Relaxed structures from a DFT study of Na on Ga's site in Ga2O3 (C2/m); on the Ga site with 6 O at a mean 2.00 Å

They can include metastable forms, forms that only their symmetry keeps from distorting, and reference structures, such as a clean host or a free molecule. Many lattices were held, and may come from another functional. Learned potentials proposed many of the starting structures, and made any amorphous part.

A supercell with the defect (67 Ga, 1 Na and 102 O atoms, charge -1, net moment 1 μB), relaxed in HSE06:
170
Lattice="-3.3507 -4.5598 -11.2842 -1.3888 -12.1593 5.641 -10.8679 6.0797 -5.6454" pbc="T T T"
Ga -13.524 1.513 -15.267
O -13.051 -4.563 -13.499
O -13.06 -1.521 -13.496
O -13.054 1.518 -13.497
Ga -10.181 -0.004 -12.953
Ga -10.181 -3.047 -12.948
O -9.18 -4.559 -12.67
O -9.199 -1.527 -12.651
Ga -13.392 -6.085 -12.344
Ga -13.407 -3.041 -12.339
Ga -13.411 0.001 -12.337
O -11.51 -6.09 -11.663
O -5.38 -4.555 -11.655
O -11.525 -3.037 -11.659
O -11.52 -0.005 -11.654
O -13.564 -7.605 -10.941
O -7.432 -6.082 -10.937
O -13.571 -4.559 -10.939
O -7.443 -3.048 -10.909
O -13.58 -1.517 -10.928
Ga -11.715 -10.659 -10.258
Ga -11.686 -4.553 -10.25
Ga -11.688 -7.597 -10.23
Ga -5.557 -6.078 -10.22
Ga -5.53 -3.032 -10.243
Ga -11.693 -1.519 -10.24
Ga -11.692 1.522 -10.239
O -9.787 -4.548 -9.96
O -9.762 -7.586 -9.874
O -3.637 -6.088 -9.92
O -9.785 -1.527 -9.911
O -9.787 1.508 -9.916
Ga -8.835 -9.14 -9.79
Ga -8.757 -6.042 -9.602
Ga -8.79 -3.048 -9.605
Ga -8.806 -0.01 -9.603
O -12.037 -12.173 -9.084
O -12.066 -9.149 -9.122
O -5.886 -7.608 -9.062
O -12.066 -6.061 -9.115
O -5.827 -4.538 -9.1
O -12.04 -3.035 -9.085
O -5.867 -1.521 -9.073
O -12.034 0.001 -9.079
O -12.018 3.049 -9.082
O -8.211 -9.351 -8.013
O -8.131 -5.853 -7.952
O -8.354 -12.188 -7.816
O -8.336 -2.995 -7.84
O -8.335 0.007 -7.839
Ga -5.438 -13.68 -7.304
Ga -5.418 -10.646 -7.291
Ga -11.629 -9.125 -7.334
Ga -5.44 -7.589 -7.268
Ga -11.593 -6.09 -7.33
Ga -5.455 -4.555 -7.311
Ga -11.57 -3.046 -7.31
Ga -5.428 -1.517 -7.296
Ga -11.576 -0.001 -7.305
Ga -11.564 3.04 -7.31
O -10.581 -10.632 -7.052
O -10.716 -7.623 -7.108
O -4.436 -12.168 -7.028
O -4.434 -9.125 -7.034
O -4.439 -6.063 -7.034
O -10.594 -4.567 -7.039
O -4.441 -3.037 -7.019
O -10.596 -1.517 -7.01
O -10.588 1.516 -7.012
O -10.582 4.559 -7.021
Ga -8.674 -13.711 -6.668
Na -8.649 -7.558 -6.681
Ga -8.654 -4.579 -6.701
Ga -2.546 -3.045 -6.683
Ga -8.674 -1.515 -6.676
Ga -8.669 1.525 -6.69
Ga -8.7 -10.725 -6.567
O -6.768 -13.688 -5.999
O -6.76 -10.683 -6.014
O -12.931 -9.148 -5.995
O -12.919 -6.06 -5.997
O -6.738 -4.5 -5.988
O -6.764 -1.493 -6.003
O -6.77 1.525 -6.008
O -6.609 -7.612 -5.871
O -2.711 -4.566 -5.278
O -8.833 -2.981 -5.276
O -2.694 -1.515 -5.279
O -8.831 0.011 -5.277
O -8.835 3.03 -5.283
O -8.837 -12.219 -5.244
O -8.802 -9.315 -5.229
O -8.797 -5.876 -5.201
Ga -6.91 -12.162 -4.576
Ga -6.943 -9.099 -4.609
Ga -13.044 -7.595 -4.609
Ga -6.956 -6.09 -4.615
Ga -6.934 -3.041 -4.604
Ga -6.933 -0.003 -4.599
Ga -6.945 3.033 -4.601
O -5.004 -15.195 -4.28
O -4.997 -12.17 -4.271
O -11.128 -7.595 -4.288
O -11.183 -4.541 -4.262
O -5.014 -3.018 -4.26
O -11.18 -1.508 -4.258
O -5.021 0.009 -4.267
O -11.158 1.514 -4.269
O -5.014 -9.141 -4.231
O -5.028 -6.067 -4.227
Ga -4.012 -13.687 -3.976
Ga -4.019 -10.646 -3.969
Ga -10.157 -9.134 -4.006
Ga -4.062 -7.6 -3.988
Ga -10.152 -6.053 -4.002
Ga -4.05 -4.55 -3.982
Ga -10.175 -3.034 -3.998
Ga -4.026 -1.506 -3.983
Ga -10.165 -0.003 -3.983
Ga -10.169 3.036 -3.982
O -7.229 -10.654 -3.427
O -7.323 -7.601 -3.41
O -7.235 -4.536 -3.428
O -7.266 -1.516 -3.436
O -7.282 1.515 -3.44
O -3.565 -13.684 -2.2
O -3.575 -10.642 -2.191
O -9.737 -9.126 -2.214
O -3.584 -7.599 -2.206
O -9.729 -6.075 -2.21
O -3.565 -4.55 -2.212
O -9.711 -3.04 -2.223
O -3.567 -1.512 -2.212
O -3.582 1.512 -2.198
Ga -6.807 -10.637 -1.656
Ga -6.827 -7.594 -1.66
Ga -6.817 -4.553 -1.671
Ga -6.813 -1.523 -1.664
O -5.823 -12.16 -1.36
O -5.833 -6.075 -1.355
O -11.967 -4.558 -1.381
O -5.835 -9.11 -1.35
O -5.824 -3.038 -1.343
Ga -10.061 -7.601 -1.073
Ga -3.917 -6.079 -1.071
Ga -10.052 -4.558 -1.064
Ga -3.907 -3.026 -1.064
Ga -3.918 -12.163 -1.037
Ga -3.927 -9.116 -1.044
Ga -3.92 -0.007 -1.037
O -2.045 -9.105 -0.361
O -8.177 -7.608 -0.37
O -2.041 -6.076 -0.352
O -8.156 -4.558 -0.374
O -2.029 -3.042 -0.358
O -10.234 -6.093 0.345
O -4.079 -4.556 0.327
O -4.097 -10.625 0.374
O -4.1 -7.586 0.381
Ga -2.208 -10.635 1.048
Ga -2.219 -7.595 1.05
Ga -2.194 -4.548 1.054
O -6.453 -6.107 1.342
O -6.424 -9.117 1.385
Ga -5.43 -10.631 1.671
Ga -5.434 -7.602 1.69
O -2.542 -12.162 2.204
O -2.565 -9.109 2.212
O -2.59 -6.055 2.226
Ga -2.084 -12.159 3.974
